Relaxed surfaces of Na2SrGeSb2P6O24 (C2/c)

Miller indices refer to the conventional cell with roughly a = 16.5 Å, b = 15.4 Å, c = 8.0 Å, beta = 115.8°. A slab's termination, or an adsorbate's site, needn't be the most stable one. Unless it was free, the lattice is the bulk crystal's, which may come from another functional.

A (100) slab (4 Ge, 8 Na, 96 O, 24 P, 8 Sb and 4 Sr atoms), relaxed in r2SCAN with the first 54 atoms held:
144
Lattice="8.0093 0 0 0 15.4128 0 0 0 30.243" pbc="T T F"
O 5.673 2.421 12.633
O 1.669 12.992 12.633
O 1.61 2.759 12.672
O 5.614 12.654 12.672
O 5.64 7.513 12.754
O 1.635 7.9 12.754
O 1.447 0.077 12.929
O 5.464 4.995 12.885
O 1.378 5.232 12.947
O 5.383 10.181 12.947
O 1.46 10.418 12.885
O 5.452 15.335 12.929
P 4.667 1.288 12.975
P 0.55 3.89 12.957
P 4.651 6.317 13.032
P 0.647 9.096 13.032
P 4.555 11.523 12.957
P 0.662 14.125 12.975
O 4.082 1.518 14.319
O 7.977 3.683 14.305
O 3.973 11.73 14.305
O 0.078 13.895 14.319
O 4.07 6.424 14.388
O 0.065 8.988 14.388
Na 1.578 1.766 15.122
Sr 5.582 3.594 15.122
Na 1.578 6.829 15.122
Na 5.582 8.584 15.122
Sr 1.578 11.819 15.122
Na 5.582 13.647 15.122
O 7.082 1.518 15.924
O 3.187 3.683 15.938
O 7.094 6.424 15.855
O 3.09 8.988 15.855
O 7.192 11.73 15.938
O 3.077 13.895 15.924
P 6.513 6.317 17.211
P 2.508 9.096 17.211
O 1.708 0.077 17.314
P 6.498 1.288 17.268
P 2.605 3.89 17.286
O 1.777 5.232 17.296
O 5.782 10.181 17.296
P 6.609 11.523 17.286
P 2.493 14.125 17.268
O 5.713 15.335 17.314
O 5.7 4.995 17.358
O 1.696 10.418 17.358
O 5.525 7.513 17.489
O 1.52 7.9 17.489
O 5.491 2.421 17.61
O 1.545 2.759 17.571
O 5.55 12.654 17.571
O 1.487 12.992 17.61
Sr 6.079 3.967 7.998
Na 5.78 14.282 8.035
Na 5.799 9.495 8.08
O 7.176 1.491 8.288
O 7.282 6.118 8.39
O 7.365 11.336 8.389
O 3.647 9.153 8.545
O 3.63 14.187 8.49
O 3.763 3.983 8.562
P 6.859 1.407 9.75
P 6.877 6.407 9.803
P 2.949 9.007 9.84
P 7.005 11.575 9.806
P 2.951 14.029 9.797
O 2.23 2.504 9.876
P 3.06 3.83 9.878
O 2.14 7.654 9.898
O 6.131 7.782 9.875
O 2.148 12.727 9.93
O 6.197 12.94 9.877
O 5.976 0.153 10.024
O 6.025 2.691 10.033
O 2.008 4.957 10.121
O 1.947 15.208 10.085
O 5.901 5.26 10.201
O 1.944 10.113 10.194
O 5.941 10.473 10.201
O 7.956 1.383 10.816
O 7.93 6.483 10.914
O 0.005 11.636 10.946
O 3.914 14.071 11.034
O 3.967 3.795 11.115
O 3.901 8.884 11.081
Ge 1.818 11.561 11.339
Sb 1.814 1.271 11.358
Sb 1.804 6.447 11.401
Sb 5.793 14.124 11.409
Ge 5.77 3.86 11.473
Sb 5.778 8.979 11.456
O 3.702 1.204 11.772
O 7.598 3.929 11.759
O 3.686 6.337 11.825
O 7.673 9.049 11.824
O 3.616 11.481 11.756
O 7.683 14.241 11.78
O 7.496 6.364 18.419
O 3.473 9.076 18.418
O 7.486 1.172 18.463
O 3.544 3.931 18.487
O 7.571 11.484 18.484
O 3.458 14.209 18.471
Sb 1.367 1.289 18.834
Sb 1.382 6.433 18.787
Sb 5.356 8.965 18.842
Ge 1.39 11.553 18.77
Ge 5.342 3.852 18.904
Sb 5.345 14.142 18.885
O 3.192 11.618 19.128
O 3.246 1.342 19.209
O 3.259 6.529 19.162
O 7.154 3.777 19.297
O 7.239 8.93 19.329
O 7.213 14.029 19.427
O 1.219 4.94 20.042
O 5.215 5.3 20.049
O 1.259 10.152 20.042
O 5.152 10.455 20.122
O 5.212 0.204 20.158
O 1.135 12.722 20.21
O 1.184 15.26 20.219
O 5.012 2.686 20.313
O 5.02 7.759 20.345
P 4.209 1.384 20.447
O 0.963 2.473 20.366
P 0.155 3.838 20.437
P 4.211 6.405 20.403
O 1.029 7.631 20.368
P 0.283 9.006 20.44
P 4.1 11.582 20.365
O 4.93 12.909 20.367
P 0.301 14.005 20.493
O 3.512 6.26 21.698
O 3.397 11.43 21.681
O 3.53 1.226 21.753
O 7.804 4.077 21.854
O 7.887 9.295 21.853
O 7.993 13.921 21.955
Na 1.38 1.13 22.208
Na 1.361 5.918 22.163
Sr 1.081 11.445 22.245

A (131) slab (6 Ge, 12 Na, 144 O, 36 P, 12 Sb and 6 Sr atoms), relaxed in r2SCAN with the first 86 atoms held:
216
Lattice="11.5796 0 0 -3.7107 20.8961 0 0 0 27.1374" pbc="T T F"
O 7.445 3.981 11.486
O 5.155 14.379 11.492
Sr 2.834 15.641 11.484
O 3.73 0.426 11.597
O -1.318 7.438 11.568
O 2.329 10.928 11.564
O -2.808 17.963 11.594
O 10.677 2.933 11.757
O 5.54 9.968 11.787
O 9.187 13.458 11.783
O 4.139 20.47 11.755
Sr 5.035 5.255 11.867
O 2.714 6.517 11.859
O 0.424 16.915 11.865
Na 0.086 12.246 12.031
Na 6.519 19.203 11.975
O -0.413 5.501 12.781
O 6.046 12.486 12.819
O 0.961 19.354 12.816
O 8.051 2.04 12.92
O 2.931 8.926 12.943
P 5.63 13.978 12.922
O -2.185 15.988 12.937
P 7.595 3.52 12.962
P -0.739 7.004 12.967
P 2.494 10.391 13.036
P 0.589 20.83 12.981
O 6.476 7.17 13.076
O 1.454 14.238 13.077
P -2.569 17.485 13.077
O 0.196 0.2 13.206
O 5.64 0.739 13.176
O 0.619 7.733 13.161
O 6.982 14.738 13.201
O 4.827 17.614 13.21
O 3.536 3.83 13.328
O -1.552 10.707 13.419
O 1.096 3.338 13.509
Sb 10.75 3.775 13.547
O 2.378 17.235 13.541
Sb 7.523 0.295 13.564
O 8.833 4.277 13.575
Ge 2.403 7.269 13.569
O 7.552 10.261 13.562
Sb 5.635 10.763 13.59
O 3.71 11.2 13.628
Sb 8.861 14.243 13.574
Ge 0.547 17.717 13.569
O -1.284 18.199 13.596
O 6.357 3.83 13.718
O 1.269 10.708 13.809
O 4.609 14.338 13.931
O 7.848 17.82 13.927
O 5.692 20.696 13.936
O 4.186 6.805 13.976
O -0.835 13.799 13.961
O 3.352 0.3 14.06
P 2.311 4.147 14.102
O 9.909 7.368 14.062
P 3.663 17.949 14.061
P 10.755 0.56 14.216
O 1.875 5.612 14.195
P 5.544 7.534 14.17
P 8.79 11.018 14.175
O 8.334 12.497 14.217
P 0.505 14.604 14.156
O 3.28 19.446 14.2
O 10.339 2.051 14.319
O 0.134 16.08 14.321
O 5.218 9.037 14.356
Na 4.719 2.292 15.107
Na 6.155 16.231 15.162
O 2.091 8.021 15.278
Sr -0.23 9.283 15.27
O 0.671 18.519 15.272
O 7.198 1.08 15.354
O -0.735 4.57 15.35
O 5.708 11.605 15.38
O 8.536 14.964 15.383
O 1.075 14.111 15.541
O 3.903 17.471 15.544
O 11.23 0.159 15.645
O 2.476 3.61 15.573
O 6.123 7.1 15.57
O 8.94 10.557 15.651
Sr -1.739 19.793 15.653
O -1 10.262 7.629
O -3.335 20.706 7.599
O 6.789 6.67 7.69
O 1.835 13.801 7.735
O 5.431 17.175 7.719
O 4.053 3.432 7.786
Sr 8.458 11.222 8.308
Na 1.981 4.037 8.529
Na 3.498 18.208 8.476
O -2.441 18.539 8.54
O 2.661 11.614 8.624
O -1.09 20.703 8.638
O 4.865 1.248 8.778
O 7.726 4.549 8.757
O -0.29 8.105 8.752
O 4.104 13.726 8.794
P -2.651 20.174 8.772
P 7.371 6.101 8.905
O 8.897 6.842 8.937
P -0.761 9.616 8.949
P 2.562 13.27 8.885
O 6.21 15.098 8.972
P 5.662 16.586 9.048
P 4.341 2.761 9.066
O 4.586 20.183 9.313
O -1.944 13.113 9.354
O 0.119 3.069 9.485
O 3.286 6.03 9.526
O 6.728 10.101 9.59
O 4.274 9.629 9.707
O 0.458 10.298 9.72
O 1.608 17.073 9.681
O 9.189 2.645 9.762
O 5.582 3.415 9.843
Sb -1.011 6.654 9.824
Sb 2.389 10.161 9.809
O -0.89 16.601 9.781
Sb -2.774 17.188 9.838
O 6.896 17.35 9.808
Sb 0.416 20.701 9.807
Ge 7.406 3.184 9.869
O 9.631 9.692 9.875
Ge 5.531 13.691 9.852
O 4.524 16.687 10.035
O 3.209 2.655 10.064
O 0.864 6.094 10.134
O 2.075 8.263 10.146
O 7.295 13.088 10.096
O 2.245 20.071 10.135
O 7.078 1.413 10.24
P 10.467 3.35 10.244
O 8.527 15.285 10.238
O -3.063 20.389 10.197
O 10.073 4.866 10.32
O 6.786 6.38 10.273
P 5.471 10.457 10.299
O 5.058 11.924 10.278
O 2.119 13.501 10.311
P 8.704 13.761 10.31
O -0.121 18.865 10.314
P 3.667 20.804 10.273
P 2.303 6.735 10.363
P 0.336 17.386 10.376
Na 1.298 1.526 11.196
Na 7.685 8.343 11.215
Na 8.7 6.195 15.923
Na 3.507 13.012 15.941
P 7.68 0.777 16.828
O 2.686 1.037 16.826
P -0.666 4.081 16.838
P 2.502 7.803 16.774
O 6.312 9.672 16.818
O 1.216 16.569 16.823
P 0.758 18.048 16.762
O -0.253 2.614 16.86
O 9.599 8.158 16.865
P 5.918 11.188 16.893
O -2.272 13.125 16.897
P -2.573 14.63 16.865
O 4.157 15.045 16.941
O 4.147 20.149 16.899
O 9.089 1.45 17.041
O 2.73 6.275 16.991
O 3.941 8.444 17.004
O -1.151 15.363 17.003
O 1.597 11.882 17.073
O 8.15 18.747 17.102
Ge 10.854 0.847 17.285
Sb 2.416 4.377 17.328
O 6.754 4.846 17.262
Sb 5.816 7.884 17.313
O -0.777 11.122 17.294
Ge 8.979 11.354 17.268
Sb 0.678 14.733 17.33
O 5.778 18.084 17.33
Sb 3.868 18.246 17.299
O 4.347 4.24 17.417
O 0.531 4.909 17.431
O 7.196 11.893 17.375
O 1.985 18.833 17.357
O 9.657 4.437 17.547
O -0.514 18.361 17.456
O 1.519 8.508 17.612
O 4.686 11.469 17.653
O 6.749 1.425 17.783
O 8.088 15.251 17.824
P 0.464 11.777 18.072
P 7.012 18.848 18.09
P 5.566 4.922 18.188
O 7.488 7.696 18.201
P 9.014 8.437 18.232
O 6.464 20.336 18.166
O 0.701 0.812 18.343
P 2.243 1.268 18.252
O 5.095 6.433 18.385
O 8.659 9.989 18.38
O -0.06 13.29 18.36
P 3.745 15.26 18.365
O 2.145 2.924 18.513
O 2.184 14.731 18.5
Na 2.824 10.501 18.609
O 3.536 16.895 18.597
Na -2.403 17.226 18.661
Sr 7.927 3.316 18.829
O 2.971 0.736 19.402
O 9.596 7.867 19.447
O 0.752 11.106 19.351
O 7.243 18.259 19.419
O 5.805 4.275 19.509
O 4.429 14.728 19.539

A (10-1) slab (6 Ge, 12 Na, 144 O, 36 P, 12 Sb and 6 Sr atoms), relaxed in r2SCAN with the first 84 atoms held:
216
Lattice="14.8673 0 0 0 15.4128 0 0 0 27.732" pbc="T T F"
O 3.817 3.767 11.698
O 11.25 3.939 11.698
O 3.8 8.896 11.782
O 11.187 9.071 11.774
O 3.754 14.048 11.774
O 11.233 14.223 11.782
O 4.549 1.19 11.952
O 12.029 1.365 11.96
O 4.595 6.342 11.96
O 11.983 6.517 11.952
O 4.532 11.474 12.036
O 11.966 11.645 12.036
O 8.729 3.683 12.212
O 1.296 4.024 12.212
O 8.651 8.988 12.314
O 1.288 9.224 12.323
O 8.722 13.895 12.323
O 1.218 14.131 12.314
P 2.674 3.816 12.717
P 10.108 3.89 12.717
P 2.663 8.994 12.83
P 10.039 9.096 12.817
P 2.605 14.023 12.817
P 10.096 14.125 12.83
O 2.732 2.475 13.543
O 10.165 5.232 13.543
O 10.187 0.077 13.61
O 2.753 7.629 13.61
O 10.232 10.418 13.62
O 2.798 12.701 13.62
O 10.453 2.759 13.758
O 3.019 4.947 13.758
O 10.373 7.9 13.788
O 3.061 10.127 13.815
O 10.495 12.992 13.815
O 2.939 15.219 13.788
Na 0.572 0.878 13.866
Sb 4.266 1.273 13.863
Sb 11.746 1.273 13.869
Na 8.006 1.766 13.866
Na 0.572 5.94 13.866
Sb 4.312 6.433 13.869
Sb 11.699 6.433 13.863
Na 8.006 6.829 13.866
O 5.639 7.9 13.944
O 12.95 10.127 13.917
Sr 0.572 11.3 13.866
Ge 4.289 11.56 13.866
Ge 11.723 11.56 13.866
Sr 8.006 11.819 13.866
O 5.516 12.992 13.917
O 13.072 15.219 13.944
O 5.559 2.759 13.974
O 12.992 4.947 13.974
O 5.825 0.077 14.122
O 13.258 7.629 14.122
O 5.78 10.418 14.112
O 13.213 12.701 14.112
O 13.28 2.475 14.189
O 5.846 5.232 14.189
P 13.349 8.994 14.902
P 5.972 9.096 14.915
P 13.406 14.023 14.915
P 5.915 14.125 14.902
P 13.337 3.816 15.015
P 5.904 3.89 15.015
O 7.36 8.988 15.418
O 14.724 9.224 15.409
O 7.29 13.895 15.409
O 14.794 14.131 15.418
O 7.282 3.683 15.52
O 14.716 4.024 15.52
O 11.479 11.474 15.696
O 4.046 11.645 15.696
O 11.462 1.19 15.78
O 3.982 1.365 15.772
O 11.416 6.342 15.772
O 4.028 6.517 15.78
O 12.212 8.896 15.95
O 4.778 14.223 15.95
O 12.195 3.767 16.034
O 4.761 3.939 16.034
O 4.824 9.071 15.958
O 12.258 14.048 15.958
O 10.827 1.269 7.554
O 3.393 6.437 7.554
O 1.206 1.098 8.21
O 8.64 6.609 8.21
O 3.579 10.39 8.229
O 11.013 12.729 8.229
O 3.696 0.165 8.26
O 11.129 7.541 8.26
O 1.084 11.19 8.309
O 8.518 11.93 8.309
O 8.386 1.582 8.55
O 0.952 6.125 8.55
P 9.864 1.326 8.65
P 2.43 6.38 8.65
P 2.506 1.035 8.89
P 9.94 6.672 8.89
P 2.428 11.298 8.889
P 9.861 11.821 8.889
O 10.218 10.253 9.023
O 2.784 12.866 9.023
O 2.901 2.553 9.241
O 10.335 5.153 9.241
O 2.497 7.786 9.539
O 9.93 15.333 9.539
O 10.256 2.576 9.686
O 2.823 5.13 9.686
Sb 11.377 8.863 9.837
Sb 3.873 9.149 9.849
Sb 11.307 13.97 9.849
Sb 3.943 14.256 9.837
O 12.688 0.089 9.87
O 5.399 2.506 9.948
Sr 7.845 3.587 9.867
Ge 4.049 3.83 9.939
Ge 11.482 3.876 9.939
Sr 0.412 4.119 9.867
O 12.832 5.2 9.948
O 5.255 7.618 9.87
O 12.895 2.66 9.953
O 5.461 5.046 9.953
O 12.74 10.351 9.968
O 5.307 12.768 9.968
O 13.036 7.76 10.14
O 5.53 10.231 10.141
O 12.964 12.888 10.141
O 5.602 15.359 10.14
O 2.457 0.187 10.239
O 9.891 7.519 10.239
Na 7.659 8.568 10.247
Na 0.33 9.452 10.177
Na 7.764 13.667 10.177
Na 0.225 14.551 10.247
O 2.539 10.63 10.318
O 9.973 12.49 10.318
P 13.054 1.308 10.779
P 5.621 6.398 10.779
P 5.715 1.301 10.921
P 13.149 6.406 10.921
P 13.058 11.543 10.968
P 5.624 11.577 10.968
O 14.473 1.235 11.224
O 7.039 6.471 11.224
O 7.069 1.517 11.479
O 14.503 6.189 11.479
O 14.45 11.383 11.471
O 7.016 11.736 11.471
O 8.942 1.517 16.253
O 1.508 6.189 16.253
O 1.561 11.383 16.261
O 8.995 11.736 16.261
O 1.539 1.235 16.508
O 8.972 6.471 16.508
P 10.297 1.301 16.811
P 2.863 6.406 16.811
P 2.953 11.543 16.764
P 10.387 11.577 16.764
P 2.957 1.308 16.953
P 10.391 6.398 16.953
O 13.472 10.63 17.414
O 6.039 12.49 17.414
O 13.554 0.187 17.493
O 6.121 7.519 17.493
Na 8.353 8.568 17.485
Na 0.919 14.551 17.485
O 2.976 7.76 17.592
Na 0.814 9.452 17.555
O 10.481 10.231 17.591
O 3.048 12.888 17.591
Na 8.247 13.667 17.555
O 10.409 15.359 17.592
O 10.613 2.506 17.784
O 3.117 2.66 17.779
Ge 11.963 3.83 17.793
Ge 4.529 3.876 17.793
O 10.551 5.046 17.779
O 3.179 5.2 17.784
O 3.271 10.351 17.764
O 10.705 12.768 17.764
O 3.323 0.089 17.862
Sr 8.166 3.587 17.865
Sr 0.732 4.119 17.865
O 10.757 7.618 17.862
Sb 4.635 8.863 17.895
Sb 12.138 9.149 17.883
Sb 4.704 13.97 17.883
Sb 12.068 14.256 17.895
O 5.755 2.576 18.046
O 13.189 5.13 18.046
O 13.515 7.786 18.193
O 6.081 15.333 18.193
O 13.11 2.553 18.491
O 5.676 5.153 18.491
O 5.794 10.253 18.709
O 13.227 12.866 18.709
P 13.505 1.035 18.842
P 6.071 6.672 18.842
P 13.584 11.298 18.843
P 6.15 11.821 18.843
P 6.148 1.326 19.082
P 13.581 6.38 19.082
O 7.626 1.582 19.182
O 0.192 6.125 19.182
O 0.06 11.19 19.423
O 7.494 11.93 19.423
O 12.316 0.165 19.472
O 14.806 1.098 19.522
O 7.372 6.609 19.522
O 4.882 7.541 19.472
O 12.432 10.39 19.503
O 4.999 12.729 19.503
O 5.185 1.269 20.178
O 12.618 6.437 20.178

A (33-1) slab (6 Ge, 12 Na, 144 O, 36 P, 12 Sb and 6 Sr atoms), relaxed in r2SCAN with the first 84 atoms held:
216
Lattice="11.282 0 0 4.4116 22.0315 0 0 0 26.4775" pbc="T T F"
O 6.121 18.402 11.147
O 6.919 3.784 11.158
O 12.22 11.153 11.188
Ge 0.377 1.054 11.388
Sb 8.64 4.744 11.37
Sb 5.63 8.413 11.386
Ge 2.583 12.07 11.388
Sb 10.818 15.727 11.389
Sb 7.808 19.396 11.406
O 10.327 5.737 11.628
O 4.228 12.987 11.588
O 9.529 20.356 11.617
O 2.121 1.621 11.832
O 7.452 9.052 11.817
O 12.619 16.373 11.869
O 3.342 3.73 12.33
O 13.002 13.397 12.342
O 7.724 6.111 12.386
O 13.803 18.493 12.433
O 6.888 20.763 12.415
O 10.914 2.358 12.466
O 4.828 9.757 12.521
O 8.773 11.091 12.465
O 5.751 14.762 12.469
O 10.023 17.069 12.53
O 11.83 7.43 12.678
O 11.098 22.026 12.665
P 4.969 13.559 12.834
O 4.703 21.856 12.826
P 2.801 2.486 12.929
Na 2.906 6.276 12.885
O 5.542 7.125 12.89
Na 8.188 13.61 12.939
O 10.773 14.405 12.856
P 10.242 20.845 12.934
O 8.868 3.691 13.023
P 10.987 6.246 12.966
P 8.138 9.859 12.984
O 2.796 11.111 12.999
P 13.243 17.251 13.019
Sr 13.52 20.934 13.044
O 7.989 18.355 13.079
O 11.908 5.058 13.439
Sr 11.669 9.847 13.417
O 5.917 12.426 13.382
P 11.945 13.53 13.443
P 9.789 2.504 13.495
P 6.694 6.263 13.532
P 3.664 9.936 13.527
Na 5.718 17.171 13.522
O 11.111 19.67 13.462
P 5.768 20.922 13.477
O 3.952 1.624 13.571
Na 6.589 2.473 13.576
O 9.203 8.924 13.636
O 14.415 16.376 13.606
P 8.937 17.221 13.628
O 8.946 1.319 13.783
O 2.809 8.755 13.796
O 3.883 13.711 13.931
O 9.078 21.024 13.94
O 9.863 6.392 13.996
O 7.018 10.018 14.047
O 11.385 12.288 14.028
O 8.156 16.019 13.992
O 5.134 19.69 13.996
O 1.77 2.638 14.076
O 6.153 5.019 14.131
O 12.186 17.384 14.119
O 7.373 7.128 14.629
O 12.569 14.408 14.592
O 6.454 21.729 14.644
O 10.45 3.012 14.833
O 4.378 10.425 14.844
O 9.679 17.794 14.874
Sb 3.865 0.337 15.075
Sb 0.855 4.005 15.092
Ge 9.118 7.695 15.074
Sb 6.098 11.385 15.055
Sb 3.088 15.054 15.072
Ge 11.323 18.711 15.074
O 2.576 4.965 15.303
O 7.785 12.378 15.314
O 12.968 19.628 15.273
O 7.145 6.717 7.781
O 12.399 13.916 7.816
Sb 8.378 1.541 7.898
Sb 2.216 8.879 7.896
O 6.169 21.262 7.89
O 9.241 17.339 8.033
O 10.037 2.633 8.101
O 3.853 9.957 8.146
O 3.599 7.208 8.471
O 14.087 21.895 8.51
O 9.308 13.976 8.573
O 6.306 18.032 8.617
O 7.244 3.11 8.712
O 12.336 10.383 8.755
Ge 7.688 17.048 8.844
O 5.124 11.979 8.903
O 10.466 19.45 8.915
O 11.455 4.544 8.996
O 3.134 0.844 9.128
O 7.282 15.406 9.13
O 13.75 15.473 9.131
P 7.589 7.024 9.178
O 8.442 8.276 9.153
P 12.839 14.259 9.208
P 10.022 18.098 9.207
P 10.731 3.295 9.327
P 4.513 10.7 9.342
P 6.657 21.65 9.254
O 5.168 4.339 9.374
O 4.228 19.099 9.54
O 10.206 11.403 9.632
Sr 4.907 14.301 9.622
O 7.815 0.73 9.692
O 8.481 5.841 9.739
Na 10.797 7.018 9.735
O 1.711 7.985 9.674
P 8.399 14.253 9.685
P 6.182 3.308 9.817
Sr 2.896 3.367 9.802
O 13.68 13.098 9.829
O 7.623 20.46 9.785
Na 9.958 21.866 9.78
P 2.983 7.05 9.862
O 5.649 9.767 9.926
O 11.006 17.161 9.909
P 5.21 18.06 9.866
P 13.47 21.784 9.912
O 0.461 2.278 9.956
P 11.41 10.556 9.976
Na 8.022 10.861 9.963
Na 13.456 18.265 10.041
O 4.768 16.656 10.103
O 5.405 2.064 10.209
O 6.376 7.098 10.168
O 11.61 14.468 10.163
O 8.663 17.976 10.205
O 7.488 13.258 10.323
O 5.542 21.779 10.305
O 9.567 3.394 10.364
O 2.596 5.716 10.391
O 3.422 10.764 10.429
O 10.809 9.261 10.527
O 13.002 20.483 10.479
O 9.028 15.147 10.875
O 9.939 0.438 11.008
O 3.826 7.765 10.985
O 10.838 8.296 15.535
O 5.602 1.062 15.57
O 4.857 15.697 15.581
O 14.526 21.404 15.919
O 12.152 10.335 16.002
O 6.223 17.702 16.044
O 10.44 20.028 16.038
O 8.384 8.975 16.149
O 6.825 3.082 16.189
O 11.229 5.314 16.176
O 5.227 12.717 16.168
O 9.43 13.981 16.206
O 13.544 16.345 16.245
O 4.182 6.609 16.285
Na 11.903 12.756 16.346
Na 5.923 19.961 16.318
O 3.084 1.719 16.382
P 13.928 20.127 16.405
O 9.031 6.425 16.465
P 8.743 12.697 16.523
O 2.963 13.669 16.49
O 8.213 21.067 16.524
Na 9.698 1.527 16.647
Sr 6.598 5.554 16.596
O 9.821 11.525 16.619
O 11.482 17.71 16.638
O 15.06 19.006 16.586
P 6.531 1.705 16.705
O 0.878 2.815 16.744
P 3.216 5.539 16.662
P 11.629 9.05 16.659
O 6.278 10.224 16.651
P 5.618 16.49 16.741
Na 3.835 8.951 16.835
Sr 9.1 16.291 16.899
O 12.889 8.296 17.023
O 7.622 0.82 17.124
O 4.331 4.309 17.052
P 9.363 20.089 17.146
P 10.009 5.413 17.164
P 7.247 9.106 17.177
P 4.029 12.717 17.186
P 12.383 16.599 17.248
O 9.251 4.111 17.324
O 6.752 15.636 17.257
P 1.732 1.727 17.388
O 3.39 11.365 17.379
O 8.659 18.777 17.414
O 6.478 7.875 17.494
O 1.12 0.434 17.64
O 11.522 15.438 17.595
Ge 4.061 2.734 17.662
O 2.275 5.578 17.789
O 13.321 20.022 17.815
O 10.724 9.309 17.878
O 8.085 12.518 17.893
O 4.623 16.823 17.867
O 5.495 1.859 17.987
O 9.864 20.7 18.417
O 10.426 5.909 18.514
O 7.93 9.695 18.452
Sb 9.51 10.871 18.535
O 4.45 13.272 18.514
O 13.118 17.211 18.478
Sb 14.689 18.428 18.505
O 2.584 2.381 18.575
